Relaxed crystal structures

CdBr2F8 (P4/mcc), relaxed in r2SCAN+rVV10:
{"group": "P4/mcc", "cell": {"a": 5.879, "c": 10.222}, "sites": [["Cd", "2a", 0, 0, 0.25], ["Br", "4e", 0, 0.5, 0], ["F", "16n", 0.1301, 0.3081, 0.1314]]}

Rb6CdBr8F32 (P422), relaxed in r2SCAN+rVV10:
{"group": "P422", "cell": {"a": 8.762, "c": 11.176}, "sites": [["Cd", "1a", 0, 0, 0], ["Rb", "1b", 0, 0, 0.5], ["Rb", "1d", 0.5, 0.5, 0.5], ["Rb", "2e", 0.5, 0, 0], ["Rb", "2f", 0.5, 0, 0.5], ["Br", "8p", 0.2378, 0.2431, 0.2374], ["F", "8p", 0.0818, 0.2138, 0.1096], ["F", "8p", 0.0826, 0.2503, 0.3608], ["F", "8p", 0.3946, 0.2444, 0.1262], ["F", "8p", 0.3852, 0.263, 0.3588]]}

Rb6CdBr8F32 (P422), relaxed in r2SCAN+rVV10:
{"group": "P422", "cell": {"a": 6.143, "c": 22.539}, "sites": [["Cd", "1a", 0, 0, 0], ["Rb", "1b", 0, 0, 0.5], ["Rb", "1d", 0.5, 0.5, 0.5], ["Rb", "2g", 0, 0, 0.2452], ["Rb", "2h", 0.5, 0.5, 0.2322], ["Br", "4i", 0, 0.5, 0.1083], ["Br", "4i", 0, 0.5, 0.3691], ["F", "8p", 0.1283, 0.3051, 0.0511], ["F", "8p", 0.1283, 0.3296, 0.1694], ["F", "8p", 0.3531, 0.1626, 0.3088], ["F", "8p", 0.3482, 0.158, 0.4294]]}

Rb10CdBr12F48 (P422), relaxed in r2SCAN+rVV10:
{"group": "P422", "cell": {"a": 6.189, "c": 34.035}, "sites": [["Cd", "1a", 0, 0, 0], ["Rb", "1b", 0, 0, 0.5], ["Rb", "1d", 0.5, 0.5, 0.5], ["Rb", "2g", 0, 0, 0.1617], ["Rb", "2h", 0.5, 0.5, 0.1521], ["Rb", "2g", 0, 0, 0.3274], ["Rb", "2h", 0.5, 0.5, 0.3292], ["Br", "4i", 0, 0.5, 0.0714], ["Br", "4i", 0, 0.5, 0.2424], ["Br", "4i", 0, 0.5, 0.4141], ["F", "8p", 0.1263, 0.3042, 0.0337], ["F", "8p", 0.1258, 0.3298, 0.1119], ["F", "8p", 0.3555, 0.1631, 0.2026], ["F", "8p", 0.3512, 0.1591, 0.2823], ["F", "8p", 0.1522, 0.3442, 0.3743], ["F", "8p", 0.1533, 0.3452, 0.454]]}

RbAlBr4 (Pnma), relaxed in r2SCAN:
{"group": "Pnma", "cell": {"a": 11.52, "b": 7.526, "c": 10.117}, "sites": [["Rb", "4c", 0.191, 0.25, 0.1998], ["Al", "4c", 0.0655, 0.25, 0.6878], ["Br", "4c", 0.899, 0.25, 0.5623], ["Br", "4c", 0.2319, 0.25, 0.5608], ["Br", "8d", 0.0688, 0.0027, 0.824]]}

Rb8CdBr10F40 (I422), relaxed in r2SCAN+rVV10:
{"group": "I422", "cell": {"a": 6.167, "c": 56.629}, "sites": [["Cd", "2a", 0, 0, 0], ["Rb", "4e", 0, 0, 0.0973], ["Rb", "4e", 0, 0, 0.408], ["Rb", "4e", 0, 0, 0.1978], ["Rb", "4e", 0, 0, 0.3014], ["Br", "8f", 0, 0.5, 0.043], ["Br", "8f", 0, 0.5, 0.1463], ["Br", "4d", 0, 0.5, 0.25], ["F", "16k", 0.1276, 0.3049, 0.0203], ["F", "16k", 0.1276, 0.33, 0.0673], ["F", "16k", 0.354, 0.1626, 0.1224], ["F", "16k", 0.3498, 0.1585, 0.1703], ["F", "16k", 0.1537, 0.3448, 0.226]]}

Rb6CdBr8F32 (P222), relaxed in r2SCAN+rVV10:
{"group": "P222", "cell": {"a": 8.913, "b": 8.735, "c": 10.994}, "sites": [["Cd", "1a", 0, 0, 0], ["Rb", "1c", 0, 0.5, 0], ["Rb", "1d", 0, 0, 0.5], ["Rb", "1e", 0.5, 0.5, 0], ["Rb", "1f", 0.5, 0, 0.5], ["Rb", "1g", 0, 0.5, 0.5], ["Rb", "1h", 0.5, 0.5, 0.5], ["Br", "4u", 0.2454, 0.2374, 0.2329], ["F", "4u", 0.085, 0.2139, 0.1089], ["F", "4u", 0.0957, 0.2501, 0.3611], ["F", "4u", 0.3943, 0.2315, 0.1153], ["F", "4u", 0.3959, 0.2574, 0.3525], ["Br", "4u", 0.7599, 0.2369, 0.2385], ["F", "4u", 0.7949, 0.0837, 0.1142], ["F", "4u", 0.7538, 0.0846, 0.3631], ["F", "4u", 0.7561, 0.3976, 0.122], ["F", "4u", 0.7349, 0.388, 0.3612]]}
